Relaxed structures from a DFT study of the C54 TiSi2(001) / 11.9 N atoms per nm² / C54 TiSi2(001) junction

They can include metastable forms and reference structures, such as a clean host or a free molecule. Learned potentials proposed many of the starting structures, and made any amorphous part.

The stack (N7Si60Ti30), relaxed in r2SCAN under constraints:
97
Lattice="8.2279 0 0 -4.1139 7.1682 0 0 0 35" pbc="T T F"
Ti 2.057 1.195 6.5
Si 4.834 1.195 6.5
Si 7.508 1.195 6.5
Ti -2.057 3.584 6.5
Si 0.72 3.584 6.5
Si 3.394 3.584 6.5
Si -3.394 5.973 6.5
Si -0.72 5.973 6.5
Ti 2.057 5.973 6.5
Ti 0 0 8.63
Si 2.777 0 8.63
Si 5.451 0 8.63
Si -1.337 2.389 8.63
Si 1.337 2.389 8.63
Ti 4.114 2.389 8.63
Ti 0 4.779 8.63
Si 2.777 4.779 8.63
Si 5.451 4.779 8.63
Si 0.742 1.183 10.758
Si 3.397 1.179 10.786
Ti 6.177 1.21 10.775
Si -0.718 3.577 10.77
Ti 2.048 3.597 10.784
Si 4.835 3.588 10.766
Ti -2.062 5.963 10.77
Si 0.725 5.978 10.791
Si 3.354 5.989 10.778
Si 6.94 0.022 12.908
Ti 0.06 2.366 12.905
Si 2.789 2.394 12.869
Si 5.473 2.432 12.914
Si -1.382 4.722 12.887
Ti 4.098 4.792 12.909
Si -2.798 7.139 12.904
Si 1.354 4.778 12.985
Ti 0.002 7.131 12.952
Si 5.097 1.194 14.94
N 0.396 2.081 14.961
Si 3.378 3.659 14.95
Si -1.058 5.955 14.959
Ti 2.214 1.159 15.099
Si 0.676 3.765 15.097
Ti 2.093 6.121 15.092
Si 4.739 5.987 15.168
Ti 5.925 3.649 15.275
Si 7.43 1.032 15.618
N 3.968 2.228 15.799
N -0.568 4.578 15.944
N 2.094 4.157 16.055
N 2.002 0.949 17.224
N -0.582 1.559 17.289
N 5.72 3.387 17.373
Ti 3.751 2.047 17.948
Si 2.197 4.517 17.874
Si 0.969 6.694 17.964
Ti -0.627 4.431 18.098
Ti 3.621 6.766 18.121
Si 0.923 1.928 18.184
Si 4.688 4.519 18.203
Si -1.466 6.816 18.213
Si 6.309 2.025 18.303
Ti 1.564 3.225 20.164
Ti -2.516 5.62 20.243
Si 0.266 5.603 20.235
Si 0.227 0.797 20.266
Ti 5.696 0.78 20.261
Si 2.962 0.873 20.272
Si -1.16 3.219 20.293
Si 4.333 3.21 20.256
Si 2.872 5.574 20.261
Ti -0.474 2.006 22.392
Si 2.306 2.03 22.373
Si 4.964 2.013 22.386
Si -1.808 4.406 22.389
Si 0.85 4.397 22.369
Ti 3.643 4.394 22.396
Si -3.245 6.79 22.378
Ti -0.467 6.798 22.387
Si 2.336 6.776 22.391
Ti 1.584 0.817 24.529
Si 4.361 0.817 24.529
Si 7.035 0.817 24.529
Si 0.247 3.207 24.529
Si 2.921 3.207 24.529
Ti 5.698 3.207 24.529
Si -1.193 5.596 24.529
Ti 1.584 5.596 24.529
Si 4.361 5.596 24.529
Si 0.864 2.012 26.659
Ti 3.641 2.012 26.659
Si 6.418 2.012 26.659
Ti -0.473 4.401 26.659
Si 2.304 4.401 26.659
Si 4.978 4.401 26.659
Si -1.81 6.791 26.659
Si 0.864 6.791 26.659
Ti 3.641 6.791 26.659

The stack (N7Si60Ti30), relaxed in r2SCAN under constraints:
97
Lattice="8.2279 0 0 -4.1139 7.1682 0 0 0 35" pbc="T T F"
Ti 2.057 1.195 6.5
Si 4.834 1.195 6.5
Si 7.508 1.195 6.5
Ti -2.057 3.584 6.5
Si 0.72 3.584 6.5
Si 3.394 3.584 6.5
Si -3.394 5.973 6.5
Si -0.72 5.973 6.5
Ti 2.057 5.973 6.5
Ti 0 0 8.63
Si 2.777 0 8.63
Si 5.451 0 8.63
Si -1.337 2.389 8.63
Si 1.337 2.389 8.63
Ti 4.114 2.389 8.63
Ti 0 4.779 8.63
Si 2.777 4.779 8.63
Si 5.451 4.779 8.63
Si 0.718 1.219 10.765
Si 3.373 1.203 10.781
Ti 6.16 1.212 10.771
Si -0.74 3.584 10.793
Ti 2.053 3.6 10.774
Si 4.858 3.591 10.786
Ti -2.052 5.982 10.768
Si 0.724 5.969 10.781
Si 3.386 5.978 10.78
Ti 4.078 0.026 12.948
Si 2.8 2.439 12.896
Si -1.316 4.773 12.891
Ti 4.096 4.767 12.923
Si -2.804 7.161 12.866
Si 2.739 7.15 12.851
Ti 0.002 2.394 12.969
Si 5.449 2.357 12.976
Si 1.347 4.78 12.958
Ti 1.979 1.317 14.922
N -0.232 2.313 15.048
Ti 2.34 5.976 14.988
Si -3.402 6.112 14.984
N 3.681 0.163 15.053
Si 5.004 1.274 15.148
Ti -1.86 3.616 15.063
Si 3.429 3.679 15.234
Si 0.758 3.841 15.177
Si -0.563 5.812 15.852
Si -0.355 0.818 16.024
N 6.179 0.487 16.119
N 4.691 2.751 16.072
N 2.027 3.001 16.091
N -2.232 5.412 16.092
N -0.125 6.222 17.501
Si 4.81 2.947 17.952
Ti 1.947 2.787 18.136
Si 3.349 5.074 18.138
Ti 6.124 0.304 18.18
Si 0.608 0.556 18.193
Ti -2.059 5.186 18.211
Si -0.83 2.837 18.274
Si 3.115 0.407 18.355
Si 0.86 5.082 18.452
Ti 4.088 1.63 20.269
Si 6.86 1.599 20.349
Si 2.749 3.992 20.346
Ti 4.049 6.385 20.3
Si 1.269 1.628 20.391
Si 5.38 4.004 20.372
Si -1.404 6.366 20.423
Si 1.297 6.402 20.411
Ti -0.086 3.973 20.451
Ti 2.006 0.414 22.518
Si 4.786 0.436 22.494
Si 7.444 0.408 22.495
Si 0.691 2.795 22.533
Si 3.339 2.791 22.479
Ti 6.126 2.801 22.506
Si -0.782 5.205 22.542
Ti 2.005 5.189 22.509
Si 4.78 5.199 22.481
Ti -0.051 1.609 24.652
Si 2.726 1.609 24.652
Si 5.4 1.609 24.652
Si -1.388 3.999 24.652
Si 1.286 3.999 24.652
Ti 4.063 3.999 24.652
Si -2.828 6.388 24.652
Ti -0.051 6.388 24.652
Si 2.726 6.388 24.652
Si 0.669 0.415 26.782
Si 3.343 0.415 26.782
Ti 6.12 0.415 26.782
Si -0.771 2.804 26.782
Ti 2.006 2.804 26.782
Si 4.783 2.804 26.782
Ti -2.108 5.193 26.782
Si 0.669 5.193 26.782
Si 3.343 5.193 26.782

The stack (N7Si60Ti30), relaxed in r2SCAN under constraints:
97
Lattice="8.2279 0 0 -4.1139 7.1682 0 0 0 35" pbc="T T F"
Ti 2.057 1.195 6.5
Si 4.834 1.195 6.5
Si 7.508 1.195 6.5
Ti -2.057 3.584 6.5
Si 0.72 3.584 6.5
Si 3.394 3.584 6.5
Si -3.394 5.973 6.5
Si -0.72 5.973 6.5
Ti 2.057 5.973 6.5
Ti 0 0 8.63
Si 2.777 0 8.63
Si 5.451 0 8.63
Si -1.337 2.389 8.63
Si 1.337 2.389 8.63
Ti 4.114 2.389 8.63
Ti 0 4.779 8.63
Si 2.777 4.779 8.63
Si 5.451 4.779 8.63
Ti -2.037 5.958 10.748
Si 0.7 1.227 10.763
Si 3.392 1.191 10.771
Ti 6.169 1.192 10.794
Si -0.731 3.575 10.799
Ti 2.055 3.585 10.752
Si 4.84 3.584 10.804
Si 0.722 5.962 10.822
Si 3.403 5.954 10.765
Si 1.278 0.005 12.757
Si 2.724 2.385 12.855
Si 5.401 2.431 12.908
Si 1.289 4.741 12.905
Ti 4.104 4.785 12.937
Si 2.798 7.069 12.858
Ti 4.059 0.028 12.97
Ti -0.037 2.376 12.982
Si -1.367 4.754 12.957
Ti 1.793 1.172 14.827
Si 3.131 3.408 15.04
N 3.475 0.168 15.075
Ti 5.841 3.707 15.103
Si -0.782 5.627 15.147
Ti 2.173 5.711 15.095
Si -0.687 1.434 15.409
N 6.175 0.454 15.625
Si 4.636 0.995 16.01
N 4.361 2.695 16.137
Si 0.877 3.4 16.129
N 0.566 5.126 16.134
N 0.574 0.44 16.26
Si 4.698 5.823 16.325
N -0.886 2.867 16.423
N 4.465 0.488 17.652
Si -1.034 3.112 18.222
Ti 0.474 0.515 18.338
Ti 4.465 2.92 18.306
Ti 0.397 5.447 18.312
Si 3.157 5.398 18.25
Si 1.679 2.908 18.375
Si -2.335 5.234 18.372
Si 6.032 0.352 18.549
Si 3.016 0.786 18.627
Si 1.091 1.78 20.531
Ti 6.59 1.811 20.461
Si -0.314 4.193 20.499
Ti 2.451 4.171 20.462
Si 5.219 4.157 20.51
Ti -1.686 6.535 20.536
Si 3.802 6.528 20.493
Si 3.884 1.813 20.578
Si 1.064 6.555 20.563
Si 7.298 0.588 22.627
Ti 0.4 2.985 22.64
Si 3.172 2.99 22.644
Si 5.844 2.982 22.643
Si 1.737 5.366 22.642
Ti 4.515 5.365 22.64
Si 1.728 0.597 22.657
Ti 4.517 0.591 22.678
Si -0.92 5.356 22.652
Si -0.319 1.786 24.793
Ti 2.458 1.786 24.793
Si 5.235 1.786 24.793
Ti -1.656 4.176 24.793
Si 1.121 4.176 24.793
Si 3.795 4.176 24.793
Si -2.993 6.565 24.793
Si -0.319 6.565 24.793
Ti 2.458 6.565 24.793
Ti 0.401 0.592 26.923
Si 3.178 0.592 26.923
Si 5.852 0.592 26.923
Si -0.936 2.981 26.923
Si 1.738 2.981 26.923
Ti 4.515 2.981 26.923
Si -2.376 5.37 26.923
Ti 0.401 5.37 26.923
Si 3.178 5.37 26.923

The stack (N7Si64Ti32), relaxed in r2SCAN under constraints:
103
Lattice="8.2279 0 0 -4.1139 7.1682 0 0 0 35" pbc="T T F"
Ti 2.057 1.195 6.5
Si 4.834 1.195 6.5
Si 7.508 1.195 6.5
Ti -2.057 3.584 6.5
Si 0.72 3.584 6.5
Si 3.394 3.584 6.5
Si -3.394 5.973 6.5
Si -0.72 5.973 6.5
Ti 2.057 5.973 6.5
Ti 0 0 8.63
Si 2.777 0 8.63
Si 5.451 0 8.63
Si -1.337 2.389 8.63
Si 1.337 2.389 8.63
Ti 4.114 2.389 8.63
Ti 0 4.779 8.63
Si 2.777 4.779 8.63
Si 5.451 4.779 8.63
Si 0.732 1.183 10.746
Si -0.758 3.604 10.75
Si 3.41 1.197 10.784
Ti 6.177 1.193 10.763
Ti 2.049 3.597 10.787
Si 4.85 3.584 10.8
Si 3.401 5.948 10.772
Ti -2.054 5.966 10.791
Si 0.718 5.978 10.781
Ti 0.02 2.442 12.811
Si 1.299 0.015 12.902
Si 2.749 2.367 12.888
Si 5.45 2.356 12.917
Si 1.401 4.858 12.925
Ti -0.038 7.144 12.936
Si 2.733 7.106 12.868
Si -1.331 4.747 12.958
Ti 4.124 4.754 12.976
Si 7.423 1.253 14.739
Si 0.593 3.738 14.889
Si 4.824 1.137 15.044
Ti 1.961 1.22 15.038
Si 3.66 3.296 15.016
Si -3.185 5.936 15.037
Si -0.794 5.923 15.185
Ti 6.223 3.473 15.332
Ti 2.137 6.079 15.263
N 0.995 2.904 16.385
N 4.083 6.34 16.43
N 3.649 3.604 16.778
Ti -0.149 1.258 17.124
N 2.083 0.939 17.342
Si 2.366 2.642 17.335
N -1.585 3.128 17.267
Ti -0.113 4.483 17.341
Si 3.575 5.161 17.54
N 1.814 5.584 17.486
Si -0.773 6.942 17.536
Si 5.71 0.214 17.67
N 2.147 3.108 18.972
Ti 6.216 3.02 19.193
Si 7.504 0.574 19.62
Ti 1.917 0.782 19.646
Ti 1.902 5.42 19.647
Si 4.701 5.378 19.621
Si -0.99 5.537 19.585
Si 4.63 0.721 19.729
Si 0.515 3.21 19.782
Si 3.622 2.92 19.935
Si -1.451 4.219 21.743
Ti -0.104 1.866 21.806
Si 5.395 1.914 21.806
Ti -0.131 6.632 21.799
Si 2.66 6.647 21.808
Si -2.934 6.662 21.794
Si 2.623 1.876 21.877
Si 1.238 4.281 21.85
Ti 4.009 4.305 21.881
Si 3.287 0.679 23.946
Ti 6.06 0.687 23.949
Si -0.849 3.072 23.941
Ti -2.166 5.454 23.931
Si 0.628 0.682 23.953
Ti 1.948 3.082 23.98
Si 4.741 3.057 23.964
Si 0.607 5.467 23.953
Si 3.254 5.478 23.979
Si 1.224 1.88 26.1
Ti 4.001 1.88 26.1
Si 6.778 1.88 26.1
Ti -0.113 4.269 26.1
Si 2.664 4.269 26.1
Si 5.338 4.269 26.1
Si -1.45 6.658 26.1
Si 1.224 6.658 26.1
Ti 4.001 6.658 26.1
Ti 1.944 0.685 28.231
Si 4.721 0.685 28.231
Si 7.395 0.685 28.231
Si 0.607 3.074 28.231
Si 3.281 3.074 28.231
Ti 6.058 3.074 28.231
Si -0.833 5.464 28.231
Ti 1.944 5.464 28.231
Si 4.721 5.464 28.231

One of the parted halves (N7Si28Ti15), relaxed in r2SCAN with the first 18 atoms held:
50
Lattice="8.2279 0 0 -4.1139 7.1682 0 0 0 35" pbc="T T F"
Ti 2.057 1.195 6.5
Si 4.834 1.195 6.5
Si 7.508 1.195 6.5
Ti -2.057 3.584 6.5
Si 0.72 3.584 6.5
Si 3.394 3.584 6.5
Si -3.394 5.973 6.5
Si -0.72 5.973 6.5
Ti 2.057 5.973 6.5
Ti 0 0 8.63
Si 2.777 0 8.63
Si 5.451 0 8.63
Si -1.337 2.389 8.63
Si 1.337 2.389 8.63
Ti 4.114 2.389 8.63
Ti 0 4.779 8.63
Si 2.777 4.779 8.63
Si 5.451 4.779 8.63
Ti 6.16 1.2 10.749
Si 0.7 1.205 10.801
Si 3.344 1.238 10.76
Si -0.735 3.57 10.796
Ti 2.048 3.587 10.838
Si 4.833 3.588 10.789
Si 0.759 5.939 10.797
Ti -2.056 5.986 10.763
Si 3.432 5.975 10.792
Si 2.609 7.047 12.842
Ti 4.049 0.035 12.854
Si 1.368 0.078 12.886
Si 5.346 2.346 12.863
Si -1.251 4.833 12.904
Ti -0.121 2.31 12.997
Ti 4.204 4.806 13.014
Si 2.747 2.401 13.141
Si 1.289 4.804 13.066
N -0.449 2.058 15.049
N 4.396 4.894 15.001
Si 5.105 0.725 15.117
Ti -1.752 3.494 15.088
Si -1.184 6.428 15.09
Ti 3.91 6.801 15.102
Ti 1.367 1.993 15.424
Si 3.648 3.412 15.391
Si 1.212 5.052 15.624
N 1.616 0.128 15.801
N 4.902 2.301 15.842
N 1.962 6.627 15.84
N -0.518 5.028 15.884
N 2.122 3.667 16.19

One of the parted halves (Si32Ti15), relaxed in r2SCAN with the first 18 atoms held:
47
Lattice="8.2279 0 0 -4.1139 7.1682 0 0 0 35" pbc="T T F"
Si -0.631 1.247 24.563
Ti 2.146 1.247 24.563
Si 4.923 1.247 24.563
Ti -1.968 3.636 24.563
Si 0.809 3.636 24.563
Si 3.483 3.636 24.563
Si -3.305 6.026 24.563
Si -0.631 6.026 24.563
Ti 2.146 6.026 24.563
Ti 0.089 0.052 26.694
Si 2.866 0.052 26.694
Si 5.54 0.052 26.694
Si -1.248 2.442 26.694
Si 1.426 2.442 26.694
Ti 4.203 2.442 26.694
Si -2.688 4.831 26.694
Ti 0.089 4.831 26.694
Si 2.866 4.831 26.694
Si 0.09 2.443 16.418
Si -1.98 6.034 16.659
Ti 0.091 0.125 18.036
Ti 0.078 4.764 18.039
Si 2.845 4.817 18.147
Si 5.566 0.048 18.15
Si 3.074 0.273 18.159
Si 1.599 2.439 18.155
Si -1.409 2.456 18.162
Si 5.349 4.604 18.162
Ti 4.207 2.44 18.29
Si 0.798 1.265 20.219
Si -0.617 3.623 20.224
Ti -1.968 6.028 20.185
Si 0.794 6.033 20.234
Si 3.498 6.017 20.23
Ti 6.271 1.24 20.317
Ti 2.134 3.644 20.321
Si 3.491 1.239 20.371
Si 4.912 3.645 20.372
Si 1.413 0.042 22.376
Ti 4.213 0.036 22.431
Si 7.009 0.033 22.419
Ti 0.089 2.441 22.408
Si 2.859 2.443 22.45
Si 5.546 2.438 22.45
Si -1.238 4.841 22.376
Si 1.396 4.85 22.422
Ti 4.191 4.847 22.431

One of the parted halves (N6Si28Ti15), relaxed in r2SCAN with the first 18 atoms held:
49
Lattice="8.2279 0 0 -4.1139 7.1682 0 0 0 35" pbc="T T F"
Ti 2.057 1.195 6.5
Si 4.834 1.195 6.5
Si 7.508 1.195 6.5
Ti -2.057 3.584 6.5
Si 0.72 3.584 6.5
Si 3.394 3.584 6.5
Si -3.394 5.973 6.5
Si -0.72 5.973 6.5
Ti 2.057 5.973 6.5
Ti 0 0 8.63
Si 2.777 0 8.63
Si 5.451 0 8.63
Si -1.337 2.389 8.63
Si 1.337 2.389 8.63
Ti 4.114 2.389 8.63
Ti 0 4.779 8.63
Si 2.777 4.779 8.63
Si 5.451 4.779 8.63
Ti 6.169 1.197 10.725
Si 0.714 1.191 10.792
Si 3.35 1.24 10.781
Si -0.713 3.568 10.799
Ti 2.052 3.603 10.814
Si 4.843 3.582 10.799
Si 0.74 5.949 10.812
Ti -2.051 5.971 10.785
Si 3.415 5.975 10.782
Si 2.587 7.06 12.831
Ti 4.02 0.036 12.887
Si 5.43 2.33 12.866
Si -2.83 7.158 12.882
Ti -0.078 2.26 12.977
Si 2.833 2.46 13.012
Si -1.298 4.801 12.965
Ti 4.191 4.806 12.955
Si 1.32 4.845 13.051
N -0.217 1.943 15.048
Si 5.072 0.693 15.108
Ti -1.575 3.328 15.125
Si -1.208 6.231 15.075
Ti 3.85 7.034 15.061
Si 3.793 3.53 15.164
Ti 1.676 1.84 15.265
Si 1.289 4.994 15.558
N 4.963 2.323 15.774
N 1.977 6.609 15.814
N -2.521 7.104 15.777
N -0.431 4.908 15.9
N 2.26 3.614 16.038

One of the parted halves (NSi32Ti15), relaxed in r2SCAN with the first 18 atoms held:
48
Lattice="8.2279 0 0 -4.1139 7.1682 0 0 0 35" pbc="T T F"
Si -0.631 1.247 24.563
Ti 2.146 1.247 24.563
Si 4.923 1.247 24.563
Ti -1.968 3.636 24.563
Si 0.809 3.636 24.563
Si 3.483 3.636 24.563
Si -3.305 6.026 24.563
Si -0.631 6.026 24.563
Ti 2.146 6.026 24.563
Ti 0.089 0.052 26.694
Si 2.866 0.052 26.694
Si 5.54 0.052 26.694
Si -1.248 2.442 26.694
Si 1.426 2.442 26.694
Ti 4.203 2.442 26.694
Si -2.688 4.831 26.694
Ti 0.089 4.831 26.694
Si 2.866 4.831 26.694
Si 0.071 2.495 16.373
Si -1.817 5.931 16.65
N 1.989 5.961 17.332
Ti 0.269 4.807 17.987
Ti 0.043 0.04 18.084
Si 1.534 2.383 18.148
Si 6.769 2.398 18.085
Si 5.352 4.603 18.136
Si 5.453 0.19 18.176
Si 2.932 0.329 18.16
Si 2.957 4.801 18.236
Ti 4.175 2.445 18.276
Si 0.778 1.244 20.229
Si -0.622 3.623 20.185
Ti -1.974 6.016 20.185
Ti 6.278 1.24 20.318
Ti 2.125 3.631 20.315
Si 0.786 6.049 20.271
Si 3.492 6.026 20.284
Si 3.501 1.243 20.369
Si 4.926 3.64 20.357
Si 1.421 0.041 22.382
Ti 4.206 0.041 22.438
Si 7.001 0.038 22.429
Ti 0.088 2.445 22.402
Si 2.863 2.447 22.443
Si 5.537 2.437 22.445
Si -1.235 4.837 22.371
Ti 4.195 4.844 22.434
Si 1.393 4.851 22.417

One of the parted halves (N4Si30Ti15), relaxed in r2SCAN with the first 18 atoms held:
49
Lattice="8.2279 0 0 -4.1139 7.1682 0 0 0 35" pbc="T T F"
Ti 2.057 1.195 6.5
Si 4.834 1.195 6.5
Si 7.508 1.195 6.5
Ti -2.057 3.584 6.5
Si 0.72 3.584 6.5
Si 3.394 3.584 6.5
Si -3.394 5.973 6.5
Si -0.72 5.973 6.5
Ti 2.057 5.973 6.5
Ti 0 0 8.63
Si 2.777 0 8.63
Si 5.451 0 8.63
Si -1.337 2.389 8.63
Si 1.337 2.389 8.63
Ti 4.114 2.389 8.63
Ti 0 4.779 8.63
Si 2.777 4.779 8.63
Si 5.451 4.779 8.63
Si 0.732 1.19 10.744
Si -0.741 3.588 10.742
Ti -2.054 5.984 10.75
Si 3.397 1.185 10.805
Ti 6.17 1.198 10.779
Ti 2.054 3.575 10.768
Si 4.853 3.576 10.808
Si 0.727 5.982 10.798
Si 3.386 5.963 10.792
Si 1.362 0.013 12.847
Si -1.294 4.809 12.845
Si 6.9 0.037 12.903
Ti -0.052 2.384 12.851
Si 2.737 2.366 12.905
Si 1.354 4.752 12.922
Si 5.387 2.34 12.993
Ti 4.114 4.732 12.953
Ti 0.062 7.156 13.004
Si -3.165 5.972 14.913
Si -0.723 1.307 15.026
Ti -1.965 3.629 15.016
Si 0.652 3.572 15.008
Ti 2.335 5.959 15.036
Ti 1.837 1.245 15.088
Si 3.058 3.568 15.098
Si -0.782 5.759 15.062
Si 4.742 1.318 15.396
N 0.528 6.776 15.459
N 4.119 7.107 15.816
N 6.211 1.905 16.009
N 3.388 2.127 16.007

One of the parted halves (N3Si30Ti15), relaxed in r2SCAN with the first 18 atoms held:
48
Lattice="8.2279 0 0 -4.1139 7.1682 0 0 0 35" pbc="T T F"
Si -0.631 1.247 24.563
Ti 2.146 1.247 24.563
Si 4.923 1.247 24.563
Ti -1.968 3.636 24.563
Si 0.809 3.636 24.563
Si 3.483 3.636 24.563
Si -3.305 6.026 24.563
Si -0.631 6.026 24.563
Ti 2.146 6.026 24.563
Ti 0.089 0.052 26.694
Si 2.866 0.052 26.694
Si 5.54 0.052 26.694
Si -1.248 2.442 26.694
Si 1.426 2.442 26.694
Ti 4.203 2.442 26.694
Si -2.688 4.831 26.694
Ti 0.089 4.831 26.694
Si 2.866 4.831 26.694
N 1.828 1.016 17.246
N 2.469 6.264 17.245
N -1.967 3.638 17.398
Ti 0.091 0.054 18.105
Si 5.437 0.113 18.062
Si 1.262 2.433 18.09
Ti 4.382 2.518 18.13
Ti -0.098 4.755 18.131
Si 3.028 4.844 18.088
Si -1.143 7.165 18.064
Si -1.145 2.364 18.26
Si -2.795 4.905 18.263
Si 3.472 1.255 20.204
Ti 2.146 3.637 20.224
Si 0.82 6.019 20.203
Ti 6.221 1.238 20.328
Si 0.813 1.256 20.305
Si -0.625 3.613 20.326
Si 4.915 3.658 20.326
Ti -1.929 6.035 20.327
Si 3.478 6.018 20.305
Si 6.989 0.046 22.427
Si 1.417 0.058 22.427
Ti 4.203 0.052 22.387
Ti 0.088 2.436 22.437
Si 2.871 2.44 22.391
Si 5.528 2.451 22.435
Si -1.235 4.822 22.434
Si 1.421 4.833 22.391
Ti 4.203 4.837 22.437

One of the parted halves (N3Si30Ti15), relaxed in r2SCAN with the first 18 atoms held:
48
Lattice="8.2279 0 0 -4.1139 7.1682 0 0 0 35" pbc="T T F"
Ti 2.057 1.195 6.5
Si 4.834 1.195 6.5
Si 7.508 1.195 6.5
Ti -2.057 3.584 6.5
Si 0.72 3.584 6.5
Si 3.394 3.584 6.5
Si -3.394 5.973 6.5
Si -0.72 5.973 6.5
Ti 2.057 5.973 6.5
Ti 0 0 8.63
Si 2.777 0 8.63
Si 5.451 0 8.63
Si -1.337 2.389 8.63
Si 1.337 2.389 8.63
Ti 4.114 2.389 8.63
Ti 0 4.779 8.63
Si 2.777 4.779 8.63
Si 5.451 4.779 8.63
Si -0.716 3.574 10.746
Si 0.749 1.173 10.767
Si 3.389 1.185 10.802
Ti 6.178 1.198 10.762
Ti 2.06 3.588 10.777
Si 4.849 3.559 10.777
Ti -2.062 5.967 10.764
Si 0.734 5.983 10.799
Si 3.369 5.987 10.788
Si 6.918 0.036 12.905
Ti 0.014 2.396 12.866
Si 2.808 2.432 12.896
Si -1.332 4.728 12.862
Ti 4.144 4.78 12.878
Si -2.72 7.139 12.946
Si 5.458 2.331 12.96
Si 1.317 4.758 12.968
Ti 0.011 7.15 12.99
Si -0.349 1.119 15.029
Ti 2.248 1.236 15.03
Si 3.174 3.795 15.036
Si -1.017 5.682 15.033
Ti 6.141 3.508 15.056
Si 0.7 3.571 15.113
Si -3.435 6.014 15.094
Ti 2.064 6.113 15.054
Si 4.929 1.315 15.245
N -0.016 7.006 15.32
N 3.965 2.545 15.9
N 6.444 1.087 15.962

One of the parted halves (N4Si30Ti15), relaxed in r2SCAN with the first 18 atoms held:
49
Lattice="8.2279 0 0 -4.1139 7.1682 0 0 0 35" pbc="T T F"
Si -0.631 1.247 24.563
Ti 2.146 1.247 24.563
Si 4.923 1.247 24.563
Ti -1.968 3.636 24.563
Si 0.809 3.636 24.563
Si 3.483 3.636 24.563
Si -3.305 6.026 24.563
Si -0.631 6.026 24.563
Ti 2.146 6.026 24.563
Ti 0.089 0.052 26.694
Si 2.866 0.052 26.694
Si 5.54 0.052 26.694
Si -1.248 2.442 26.694
Si 1.426 2.442 26.694
Ti 4.203 2.442 26.694
Si -2.688 4.831 26.694
Ti 0.089 4.831 26.694
Si 2.866 4.831 26.694
N -1.369 3.939 17.249
N 4.107 4.142 17.181
N 1.858 5.964 17.259
N 2.168 1.253 17.41
Si -1.061 2.417 18.017
Si -2.686 4.747 17.967
Si 5.37 0.168 18.118
Ti 3.903 2.401 18.101
Ti 0.213 4.857 18.123
Si 2.875 4.903 18.139
Ti 0.225 0.163 18.16
Si -1.142 7.107 18.225
Si 1.286 2.458 18.313
Ti 6.284 1.275 20.247
Si 4.955 3.6 20.231
Si 3.483 6.06 20.231
Si 3.476 1.197 20.344
Si -0.618 3.621 20.292
Ti 2.193 3.653 20.303
Ti -2.038 5.987 20.255
Si 0.817 6.073 20.32
Si 0.793 1.247 20.352
Si 1.429 0.044 22.426
Si 6.987 0.056 22.406
Ti 0.093 2.446 22.441
Si 2.884 2.435 22.431
Si 5.537 2.445 22.393
Si -1.237 4.826 22.407
Si 1.41 4.834 22.421
Ti 4.199 4.834 22.39
Ti 4.212 0.049 22.45

One of the parted halves (N6Si29Ti15), relaxed in r2SCAN with the first 18 atoms held:
50
Lattice="8.2279 0 0 -4.1139 7.1682 0 0 0 35" pbc="T T F"
Ti 2.057 1.195 6.5
Si 4.834 1.195 6.5
Si 7.508 1.195 6.5
Ti -2.057 3.584 6.5
Si 0.72 3.584 6.5
Si 3.394 3.584 6.5
Si -3.394 5.973 6.5
Si -0.72 5.973 6.5
Ti 2.057 5.973 6.5
Ti 0 0 8.63
Si 2.777 0 8.63
Si 5.451 0 8.63
Si -1.337 2.389 8.63
Si 1.337 2.389 8.63
Ti 4.114 2.389 8.63
Ti 0 4.779 8.63
Si 2.777 4.779 8.63
Si 5.451 4.779 8.63
Ti 2.059 3.591 10.74
Si 0.728 1.195 10.813
Si 3.371 1.215 10.794
Ti 6.173 1.186 10.762
Si -0.714 3.577 10.786
Si 4.834 3.59 10.784
Ti -2.066 5.979 10.79
Si 0.724 5.98 10.76
Si 3.398 5.978 10.822
Si 5.481 2.408 12.834
Si 1.352 4.779 12.808
Ti 4.082 0.017 12.92
Si 2.758 2.473 12.911
Si -1.322 4.836 12.936
Si -2.88 7.116 12.937
Ti -0.03 2.354 12.981
Ti 4.164 4.75 12.984
Si 2.669 7.137 12.985
Si 4.438 1.486 14.892
Ti 1.799 1.402 15.023
Si -0.97 6.185 15.006
N 0.013 2.105 15.095
Si 3.146 3.593 15.122
Ti -1.495 3.563 15.158
Ti 1.503 5.543 15.158
Si 7.013 0.911 15.291
N 4.728 4.323 15.341
Si 4.575 5.982 15.555
N 5.746 1.853 15.905
N -0.182 4.921 15.863
N -2.264 6.841 15.964
N 3.091 6.576 16.059

One of the parted halves (NSi31Ti15), relaxed in r2SCAN with the first 18 atoms held:
47
Lattice="8.2279 0 0 -4.1139 7.1682 0 0 0 35" pbc="T T F"
Si -0.631 1.247 24.563
Ti 2.146 1.247 24.563
Si 4.923 1.247 24.563
Ti -1.968 3.636 24.563
Si 0.809 3.636 24.563
Si 3.483 3.636 24.563
Si -3.305 6.026 24.563
Si -0.631 6.026 24.563
Ti 2.146 6.026 24.563
Ti 0.089 0.052 26.694
Si 2.866 0.052 26.694
Si 5.54 0.052 26.694
Si -1.248 2.442 26.694
Si 1.426 2.442 26.694
Ti 4.203 2.442 26.694
Si -2.688 4.831 26.694
Ti 0.089 4.831 26.694
Si 2.866 4.831 26.694
Si 0.111 2.481 16.37
N 4.239 0.28 17.257
Ti 0.102 0.122 18.095
Si 5.486 4.725 18.14
Ti 0.11 4.771 18.075
Si 2.985 4.889 18.135
Si 2.77 0.146 18.2
Ti 4.245 2.281 18.173
Si 1.577 2.382 18.153
Si -1.31 2.552 18.168
Si 1.538 7.032 18.194
Si 3.488 1.219 20.322
Ti 6.254 1.248 20.256
Si 0.788 1.279 20.255
Si -0.61 3.631 20.264
Si 4.909 3.642 20.292
Ti 2.148 3.653 20.289
Ti -1.977 6.008 20.287
Si 0.764 6.014 20.273
Si 3.511 6.037 20.274
Ti 4.203 0.042 22.438
Si 1.407 0.06 22.413
Si 6.989 0.056 22.416
Ti 0.093 2.444 22.417
Si 2.88 2.444 22.419
Si 5.527 2.437 22.424
Si -1.235 4.825 22.418
Si 1.409 4.839 22.414
Ti 4.2 4.838 22.413
